Relaxed structures from a DFT study of interstitial Fe in HfO2 (P21/c)

They can include metastable forms, forms that only their symmetry keeps from distorting, and reference structures, such as a clean host or a free molecule. Many lattices were held, and may come from another functional. Learned potentials proposed many of the starting structures, and made any amorphous part.

A supercell with the defect (1 Fe, 48 Hf and 96 O atoms, net moment 2 μB), relaxed in HSE06:
145
Lattice="-4.2489 10.3633 -5.2169 4.2489 10.3633 5.2169 11.0918 -5.1816 -5.2374" pbc="T T T"
Hf 7.671 5.43 -8.893
Fe 8.304 8.054 -8.452
O 5.989 6.441 -7.845
O 6.632 3.833 -7.722
O 6.686 9.044 -7.705
O 8.481 6.101 -7.058
O 8.483 11.252 -7.059
O 8.483 0.871 -7.043
O 3.31 6.005 -6.99
Hf 5.076 10.135 -6.754
Hf 5.051 4.934 -6.723
Hf 7.3 2.372 -6.318
Hf 2.183 7.549 -6.301
Hf 7.2 7.522 -6.221
O 8.986 8.643 -6.1
O 9.062 -1.722 -6.011
O 3.892 3.416 -6.012
O 9.002 3.488 -6.027
O 3.91 8.623 -6.02
O -1.21 8.655 -6.02
O 10.858 -3.927 -5.369
O 10.848 1.27 -5.353
O 10.846 6.45 -5.365
O 0.671 11.624 -5.364
O 10.846 11.613 -5.356
O 5.744 1.242 -5.35
O 0.614 6.437 -5.333
O 5.677 6.39 -5.256
O 5.739 11.61 -5.34
O 6.214 3.903 -5.107
O 1.097 9.112 -5.112
O 6.193 9.09 -5.092
O -2.039 11.959 -4.506
O 8.055 1.716 -4.432
O 2.901 6.923 -4.389
O 8.044 6.876 -4.417
O 2.939 12.095 -4.425
O 8.049 12.067 -4.441
Hf 9.75 2.835 -4.153
Hf 9.762 7.979 -4.169
Hf -0.354 13.157 -4.192
Hf 9.827 -2.425 -4.116
Hf 4.643 2.79 -4.138
Hf -0.485 8.006 -4.132
Hf 4.625 7.979 -4.11
Hf 4.652 13.175 -4.138
Hf 9.757 13.17 -4.148
Hf 6.9 0.2 -3.712
Hf 11.983 0.331 -3.73
Hf 1.749 5.397 -3.692
Hf 6.85 5.376 -3.672
Hf 11.987 5.405 -3.718
Hf 1.774 10.579 -3.705
Hf 6.873 10.576 -3.702
Hf 11.983 10.575 -3.713
Hf 6.879 15.759 -3.693
O 8.624 -0.881 -3.414
O 3.48 4.322 -3.423
O 8.58 4.31 -3.411
O -1.668 9.485 -3.39
O 3.48 9.505 -3.417
O 8.592 9.481 -3.44
O 8.558 14.632 -3.398
O 3.476 14.682 -3.42
O 5.33 1.323 -2.744
O 10.408 1.369 -2.731
O 0.186 6.526 -2.723
O 5.296 6.518 -2.691
O 10.42 6.524 -2.748
O 0.228 11.695 -2.741
O 5.307 11.692 -2.733
O 10.42 11.688 -2.744
O 5.297 16.88 -2.735
O 5.797 -1.342 -2.507
O 0.67 3.847 -2.488
O 5.781 3.843 -2.508
O 10.904 3.866 -2.516
O 0.669 9.041 -2.507
O 5.783 9.025 -2.497
O 10.907 9.025 -2.516
O 0.681 14.216 -2.503
O 5.77 14.199 -2.499
O 2.525 0.872 -1.842
O 7.628 0.857 -1.817
O 2.484 6.043 -1.79
O 7.611 6.046 -1.803
O 12.735 6.062 -1.836
O 2.512 11.24 -1.812
O 7.613 11.221 -1.823
O 2.498 16.424 -1.809
Hf 4.232 -0.222 -1.542
Hf -0.899 4.967 -1.518
Hf 4.212 4.974 -1.527
Hf 9.343 4.979 -1.535
Hf 9.337 10.14 -1.546
Hf -0.908 10.157 -1.545
Hf 4.224 10.155 -1.531
Hf -0.889 15.346 -1.53
Hf 4.216 15.334 -1.53
Hf 1.35 2.355 -1.124
Hf 6.473 2.378 -1.114
Hf 11.542 2.385 -1.091
Hf 1.327 7.582 -1.104
Hf 6.442 7.558 -1.083
Hf 11.583 7.561 -1.085
Hf 1.33 12.739 -1.096
Hf 6.431 12.728 -1.093
Hf 1.323 17.93 -1.078
O 3.076 3.433 -0.835
O 8.184 3.455 -0.821
O 13.253 3.472 -0.817
O 3.056 8.646 -0.824
O 8.166 8.64 -0.817
O 3.04 13.833 -0.803
O 4.864 6.448 -0.101
O 9.999 6.444 -0.129
O 4.867 11.618 -0.118
O 10.47 3.928 0.105
O 5.407 3.951 0.079
O 0.23 9.122 0.1
O 5.36 9.109 0.106
O 10.483 9.101 0.098
O 0.219 14.29 0.101
O 5.348 14.285 0.114
O 0.213 19.47 0.109
O 0.323 3.926 0.161
O 7.185 6.909 0.797
O 12.315 6.874 0.79
O 2.05 6.986 0.797
O 2.063 12.092 0.794
O 7.177 12.071 0.795
O 2.06 17.264 0.8
Hf 3.798 8.004 1.078
Hf 8.91 7.985 1.07
Hf 3.781 13.172 1.079
Hf 6.012 5.413 1.524
Hf 6.015 10.572 1.514
O 2.699 4.443 1.687
O 2.622 9.513 1.796
O 7.735 9.484 1.797
O 2.612 14.674 1.815
O 4.439 6.534 2.502
O 4.456 11.701 2.488
O 4.924 9.037 2.717
Hf 3.35 10.141 3.691
